Relaxed structures: Pm-3m BaSnO3(110) on R3c BiFeO3(11-20)

2 cells of BaSnO3(110) on 1 of BiFeO3(11-20), with [1-10] along [1-10-1]; the film is strained by −4.0% and −4.7% in the plane and +2.9% along its normal. The learned potential PET-MAD placed the film on the substrate, for up to three pairs of terminations. DFT then relaxed up to 6 Å on each side of the interface, with the rest of the substrate held and the rest of the film rigid, and the same atoms of each slab alone.

The interface (14 Ba, 14 Bi, 14 Fe, 84 O and 14 Sn atoms), relaxed in r2SCAN+rVV10:
140
Lattice="5.5861 0 0 0.056 7.88 0 0 0 53.76" pbc="T T F"
O 1.522 2.334 6.959
O 3.666 6.381 7.117
O 0.535 4.787 7.433
Bi 2.455 4.112 7.805
Fe 5.257 6.23 8.019
Bi 2.62 0.006 8.248
O 0.269 0.144 8.239
Fe 0.297 2.053 8.245
O 4.515 2.692 9.284
O 2.014 6.145 9.382
O 1.663 2.656 9.608
O 4.798 6.052 9.847
O 3.372 0.372 10.485
Fe 3.112 2.246 10.836
Bi 0.065 3.957 10.863
Fe 3.115 6.069 10.89
Bi 0.062 7.845 10.902
O 3.373 4.194 11.253
O 4.91 2.113 11.984
O 1.757 6.564 12.185
O 4.549 6.59 12.367
O 2.11 2.106 12.513
O 0.609 4.245 13.254
Bi 2.832 0.027 13.638
Fe 0.333 2.194 13.638
Bi 2.86 3.967 13.638
Fe 0.361 6.134 13.638
O 0.581 0.304 14.021
O 2.138 6.046 14.762
O 4.521 2.65 14.909
O 1.728 2.65 15.146
O 4.931 6.046 15.292
O 3.374 0.304 16.033
Bi 0.039 0.027 16.417
Fe 3.126 2.194 16.417
Bi 0.067 3.967 16.417
Fe 3.154 6.134 16.417
O 3.402 4.245 16.801
O 4.903 2.106 17.541
O 1.756 6.59 17.688
O 4.549 6.59 17.925
O 2.11 2.106 18.072
O 0.609 4.245 18.812
Bi 2.832 0.027 19.196
Fe 0.333 2.194 19.196
Bi 2.86 3.967 19.196
Fe 0.361 6.134 19.196
O 0.581 0.304 19.58
O 2.138 6.046 20.32
O 4.512 2.66 20.452
O 1.719 2.656 20.688
O 4.923 6.027 20.832
O 3.374 0.293 21.577
Fe 3.121 2.182 21.941
Bi 0.019 0.006 21.986
Bi 0.047 3.96 21.962
Fe 3.15 6.106 21.959
O 3.389 4.218 22.355
O 4.88 2.1 23.051
O 1.768 6.499 23.268
O 4.521 6.568 23.405
O 2.098 2.093 23.588
O 0.543 4.208 24.396
Fe 0.215 2.176 24.747
Bi 2.755 3.913 24.706
Bi 2.77 7.876 24.707
Fe 0.217 6.141 24.765
O 0.534 0.285 24.93
O 1.875 6.063 26.003
O 4.428 2.415 26.062
O 1.669 2.533 26.182
O 4.638 6.102 26.25
O 2.999 0.288 27.349
Ba 0.255 0.287 27.599
Sn 3.085 2.26 27.631
Sn 3.132 6.181 27.628
Ba 0.296 4.233 27.661
O 3.118 4.225 27.881
O 4.494 2.144 29.1
O 1.698 2.163 29.137
O 1.683 6.284 29.083
O 4.476 6.321 29.159
O 0.289 4.226 30.53
Sn 0.29 2.243 30.619
Ba 3.091 4.227 30.631
Sn 0.313 6.21 30.618
O 0.279 0.287 30.732
Ba 3.062 0.286 30.663
O 1.683 2.256 32.12
O 4.476 2.256 32.12
O 1.711 6.197 32.12
O 4.504 6.197 32.12
Ba 0.272 0.286 33.62
O 3.066 0.286 33.62
Sn 3.08 2.256 33.62
Ba 0.3 4.226 33.62
O 3.094 4.226 33.62
Sn 3.108 6.197 33.62
O 1.683 2.256 35.121
O 4.476 2.256 35.121
O 1.711 6.197 35.121
O 4.504 6.197 35.121
O 0.272 0.286 36.621
Ba 3.066 0.286 36.621
Sn 0.286 2.256 36.621
O 0.3 4.226 36.621
Ba 3.094 4.226 36.621
Sn 0.314 6.197 36.621
O 1.683 2.256 38.122
O 4.476 2.256 38.122
O 1.711 6.197 38.122
O 4.504 6.197 38.122
Ba 0.272 0.286 39.623
O 3.066 0.286 39.623
Sn 3.08 2.256 39.623
Ba 0.3 4.226 39.623
O 3.094 4.226 39.623
Sn 3.108 6.197 39.623
O 1.683 2.256 41.123
O 4.476 2.256 41.123
O 1.711 6.197 41.123
O 4.504 6.197 41.123
O 0.269 0.289 42.614
Ba 3.085 0.288 42.568
Sn 0.285 2.259 42.637
O 0.297 4.229 42.614
Ba 3.113 4.228 42.568
Sn 0.313 6.199 42.637
O 1.789 2.257 43.993
O 1.817 6.197 43.993
O 4.56 2.257 44.232
O 4.588 6.197 44.232
Sn 3.024 2.258 45.568
Sn 3.052 6.198 45.568
Ba 0.393 0.297 45.831
O 3.402 0.286 45.82
Ba 0.421 4.237 45.831
O 3.43 4.226 45.82
O 1.578 2.261 46.869
O 1.606 6.201 46.869

The strained slab of Pm-3m BaSnO3(110) alone (14 Ba, 42 O and 14 Sn atoms), relaxed in r2SCAN+rVV10:
70
Lattice="5.5861 0 0 0.056 7.88 0 0 0 33.6" pbc="T T F"
O 1.574 2.291 6.559
O 1.597 6.16 6.562
Ba 0.371 0.29 7.484
O 3.364 0.279 7.535
Ba 0.403 4.228 7.644
O 3.408 4.219 7.728
Sn 3.01 2.24 7.859
Sn 3.038 6.202 7.86
O 4.544 2.186 9.19
O 4.573 6.254 9.189
O 1.77 2.224 9.43
O 1.8 6.215 9.432
Ba 3.073 0.279 10.85
Sn 0.27 2.242 10.783
O 0.276 4.22 10.762
Ba 3.098 4.219 10.832
Sn 0.298 6.199 10.783
O 0.264 0.28 10.883
O 1.671 2.25 12.297
O 4.464 2.25 12.297
O 1.699 6.19 12.297
O 4.492 6.19 12.297
Ba 0.26 0.28 13.798
O 3.054 0.28 13.798
Sn 3.067 2.25 13.798
Ba 0.288 4.22 13.798
O 3.082 4.22 13.798
Sn 3.095 6.19 13.798
O 1.671 2.25 15.299
O 4.464 2.25 15.299
O 1.699 6.19 15.299
O 4.492 6.19 15.299
O 0.26 0.28 16.799
Ba 3.054 0.28 16.799
Sn 0.274 2.25 16.799
O 0.288 4.22 16.799
Ba 3.082 4.22 16.799
Sn 0.302 6.19 16.799
O 1.671 2.25 18.3
O 4.464 2.25 18.3
O 1.699 6.19 18.3
O 4.492 6.19 18.3
Ba 0.26 0.28 19.801
O 3.054 0.28 19.801
Sn 3.067 2.25 19.801
Ba 0.288 4.22 19.801
O 3.082 4.22 19.801
Sn 3.095 6.19 19.801
O 1.671 2.25 21.301
O 4.464 2.25 21.301
O 1.699 6.19 21.301
O 4.492 6.19 21.301
Ba 3.073 0.282 22.745
Ba 3.101 4.222 22.745
O 0.257 0.283 22.792
Sn 0.273 2.252 22.815
O 0.285 4.223 22.792
Sn 0.301 6.192 22.815
O 1.777 2.25 24.171
O 1.805 6.19 24.171
O 4.548 2.251 24.41
O 4.576 6.191 24.41
Sn 3.012 2.252 25.746
Sn 3.04 6.192 25.746
Ba 0.381 0.291 26.009
O 3.39 0.28 25.998
Ba 0.409 4.231 26.009
O 3.418 4.22 25.998
O 1.566 2.255 27.047
O 1.594 6.195 27.047

The interface (14 Ba, 14 Bi, 14 Fe, 84 O and 14 Sn atoms), relaxed in r2SCAN+rVV10:
140
Lattice="5.5861 0 0 0.056 7.88 0 0 0 53.76" pbc="T T F"
O 4.912 6.392 6.928
O 4.063 2.025 7.098
O 0.681 3.94 7.572
Bi 3.659 0.005 7.812
Bi 2.898 3.822 8.044
Fe 0.043 2.312 8.241
Fe 0.363 5.732 8.244
O 0.051 0.487 8.584
O 2.006 5.811 9.175
O 1.801 2.571 9.46
O 4.423 2.894 9.575
O 4.821 5.988 9.789
O 3.378 0.286 10.47
Fe 3.048 6.154 10.803
Bi 5.575 0.065 10.911
Fe 3.067 2.179 10.868
Bi 5.564 4.093 11.044
O 3.353 4.306 11.37
O 4.871 2.115 12.053
O 1.758 6.572 12.169
O 4.549 6.59 12.396
O 2.11 2.106 12.543
O 0.609 4.245 13.283
Bi 2.832 0.027 13.667
Fe 0.333 2.194 13.667
Bi 2.86 3.967 13.667
Fe 0.361 6.134 13.667
O 0.581 0.304 14.051
O 2.138 6.046 14.791
O 4.521 2.65 14.938
O 1.728 2.65 15.175
O 4.931 6.046 15.322
O 3.374 0.304 16.062
Bi 0.039 0.027 16.446
Fe 3.126 2.194 16.446
Bi 0.067 3.967 16.446
Fe 3.154 6.134 16.446
O 3.402 4.245 16.83
O 4.903 2.106 17.57
O 1.756 6.59 17.717
O 4.549 6.59 17.954
O 2.11 2.106 18.101
O 0.609 4.245 18.841
Bi 2.832 0.027 19.225
Fe 0.333 2.194 19.225
Bi 2.86 3.967 19.225
Fe 0.361 6.134 19.225
O 0.581 0.304 19.609
O 2.138 6.046 20.349
O 4.511 2.66 20.482
O 1.719 2.655 20.718
O 4.923 6.027 20.861
O 3.373 0.293 21.607
Bi 0.019 0.006 22.016
Fe 3.121 2.182 21.971
Bi 0.046 3.96 21.991
Fe 3.15 6.106 21.988
O 3.389 4.218 22.385
O 4.881 2.1 23.08
O 1.768 6.499 23.297
O 4.521 6.567 23.434
O 2.099 2.092 23.618
O 0.543 4.207 24.426
Bi 2.755 3.912 24.735
Bi 2.769 7.876 24.736
Fe 0.215 2.175 24.777
Fe 0.217 6.141 24.794
O 0.533 0.284 24.96
O 1.874 6.062 26.033
O 4.428 2.414 26.092
O 1.669 2.532 26.211
O 4.637 6.101 26.28
O 2.998 0.286 27.379
Ba 0.255 0.286 27.628
Sn 3.085 2.258 27.66
Ba 0.295 4.232 27.691
Sn 3.131 6.179 27.658
O 3.117 4.223 27.911
O 4.494 2.142 29.13
O 1.682 6.282 29.113
O 1.697 2.161 29.167
O 4.475 6.319 29.189
Sn 0.289 2.241 30.648
O 0.288 4.224 30.559
Sn 0.312 6.208 30.648
Ba 3.061 0.284 30.693
Ba 3.09 4.225 30.661
O 0.278 0.285 30.762
O 1.682 2.255 32.149
O 4.475 2.255 32.149
O 1.71 6.195 32.149
O 4.503 6.195 32.149
Ba 0.272 0.285 33.65
O 3.065 0.285 33.65
Sn 3.079 2.255 33.65
Ba 0.3 4.225 33.65
O 3.093 4.225 33.65
Sn 3.107 6.195 33.65
O 1.682 2.255 35.151
O 4.475 2.255 35.151
O 1.71 6.195 35.151
O 4.503 6.195 35.151
O 0.272 0.285 36.651
Ba 3.065 0.285 36.651
Sn 0.286 2.255 36.651
O 0.3 4.225 36.651
Ba 3.093 4.225 36.651
Sn 0.314 6.195 36.651
O 1.682 2.255 38.152
O 4.475 2.255 38.152
O 1.71 6.195 38.152
O 4.503 6.195 38.152
Ba 0.272 0.285 39.653
O 3.065 0.285 39.653
Sn 3.079 2.255 39.653
Ba 0.3 4.225 39.653
O 3.093 4.225 39.653
Sn 3.107 6.195 39.653
O 1.682 2.255 41.153
O 4.475 2.255 41.153
O 1.71 6.195 41.153
O 4.503 6.195 41.153
O 0.269 0.287 42.644
Ba 3.084 0.286 42.597
O 0.297 4.227 42.644
Ba 3.112 4.226 42.597
Sn 0.284 2.257 42.667
Sn 0.312 6.197 42.667
O 1.788 2.255 44.023
O 1.816 6.195 44.023
O 4.559 2.256 44.262
O 4.587 6.196 44.262
Sn 3.023 2.257 45.598
Sn 3.051 6.197 45.598
O 3.401 0.284 45.85
O 3.429 4.224 45.85
Ba 0.392 0.296 45.86
Ba 0.42 4.236 45.86
O 1.577 2.26 46.899
O 1.605 6.2 46.899

The interface (14 Ba, 14 Bi, 14 Fe, 84 O and 14 Sn atoms), relaxed in r2SCAN+rVV10:
140
Lattice="5.5861 0 0 0.056 7.88 0 0 0 53.76" pbc="T T F"
O 1.236 6.651 6.859
O 1.953 2.045 7.214
Bi 2.511 0.028 7.858
O 0.556 4.12 7.861
Bi 2.807 3.88 8.113
Fe 0.474 5.918 8.351
Fe 0.45 2.299 8.475
O 0.591 0.458 8.785
O 2.131 5.901 9.358
O 4.46 2.699 9.454
O 1.821 2.822 9.781
O 4.902 6.094 9.796
O 3.373 0.312 10.619
Fe 3.128 6.19 10.942
Bi 0.006 0.077 11.001
Fe 3.163 2.195 10.981
Bi 5.613 4.102 11.081
O 3.432 4.306 11.399
O 4.884 2.174 12.104
O 1.757 6.551 12.265
O 4.549 6.59 12.466
O 2.11 2.106 12.612
O 0.609 4.245 13.353
Bi 2.832 0.027 13.736
Fe 0.333 2.194 13.736
Bi 2.86 3.967 13.736
Fe 0.361 6.134 13.736
O 0.581 0.304 14.12
O 2.138 6.046 14.861
O 4.521 2.65 15.007
O 1.728 2.65 15.245
O 4.931 6.046 15.391
O 3.374 0.304 16.132
Bi 0.039 0.027 16.516
Fe 3.126 2.194 16.516
Bi 0.067 3.967 16.516
Fe 3.154 6.134 16.516
O 3.402 4.245 16.899
O 4.903 2.106 17.64
O 1.756 6.59 17.786
O 4.549 6.59 18.024
O 2.11 2.106 18.17
O 0.609 4.245 18.911
Bi 2.832 0.027 19.295
Fe 0.333 2.194 19.295
Bi 2.86 3.967 19.295
Fe 0.361 6.134 19.295
O 0.581 0.304 19.678
O 2.138 6.046 20.419
O 4.511 2.659 20.551
O 1.718 2.656 20.787
O 4.922 6.027 20.931
O 3.371 0.293 21.676
Fe 3.119 2.182 22.04
Bi 0.017 0.006 22.085
Bi 0.045 3.96 22.061
Fe 3.148 6.106 22.058
O 3.388 4.218 22.454
O 4.878 2.1 23.15
O 1.766 6.498 23.367
O 4.518 6.568 23.504
O 2.095 2.093 23.688
O 0.539 4.207 24.495
Fe 0.211 2.175 24.846
Bi 2.751 3.912 24.805
Bi 2.765 7.876 24.806
Fe 0.213 6.14 24.864
O 0.53 0.284 25.03
O 1.869 6.062 26.103
O 4.423 2.414 26.161
O 1.664 2.532 26.281
O 4.632 6.101 26.349
O 2.993 0.286 27.449
Ba 0.249 0.285 27.698
Sn 3.08 2.258 27.73
Sn 3.126 6.179 27.727
Ba 0.29 4.232 27.76
O 3.112 4.223 27.98
O 4.488 2.142 29.199
O 1.692 2.161 29.236
O 1.677 6.282 29.183
O 4.47 6.319 29.258
O 0.283 4.224 30.629
Sn 0.284 2.241 30.718
Ba 3.084 4.225 30.73
Sn 0.307 6.208 30.717
O 0.273 0.285 30.831
Ba 3.055 0.284 30.762
O 1.677 2.255 32.219
O 4.47 2.255 32.219
O 1.705 6.195 32.219
O 4.498 6.195 32.219
Ba 0.266 0.285 33.719
O 3.059 0.285 33.719
Sn 3.073 2.255 33.719
Ba 0.294 4.225 33.719
O 3.087 4.225 33.719
Sn 3.101 6.195 33.719
O 1.677 2.255 35.22
O 4.47 2.255 35.22
O 1.705 6.195 35.22
O 4.498 6.195 35.22
O 0.266 0.285 36.721
Ba 3.059 0.285 36.721
Sn 0.28 2.255 36.721
O 0.294 4.225 36.721
Ba 3.087 4.225 36.721
Sn 0.308 6.195 36.721
O 1.677 2.255 38.221
O 4.47 2.255 38.221
O 1.705 6.195 38.221
O 4.498 6.195 38.221
Ba 0.266 0.285 39.722
O 3.059 0.285 39.722
Sn 3.073 2.255 39.722
Ba 0.294 4.225 39.722
O 3.087 4.225 39.722
Sn 3.101 6.195 39.722
O 1.677 2.255 41.223
O 4.47 2.255 41.223
O 1.705 6.195 41.223
O 4.498 6.195 41.223
O 0.269 0.282 42.713
Ba 3.04 0.283 42.667
Sn 0.282 2.252 42.736
O 0.297 4.222 42.713
Ba 3.068 4.223 42.667
Sn 0.31 6.192 42.736
O 4.364 2.255 44.093
O 4.391 6.194 44.093
O 1.593 2.254 44.332
O 1.621 6.194 44.332
Sn 3.129 2.253 45.668
Sn 3.157 6.193 45.668
Ba 0.146 0.274 45.93
O 2.723 0.285 45.919
Ba 0.174 4.214 45.93
O 2.751 4.225 45.919
O 4.575 2.25 46.968
O 4.603 6.19 46.968
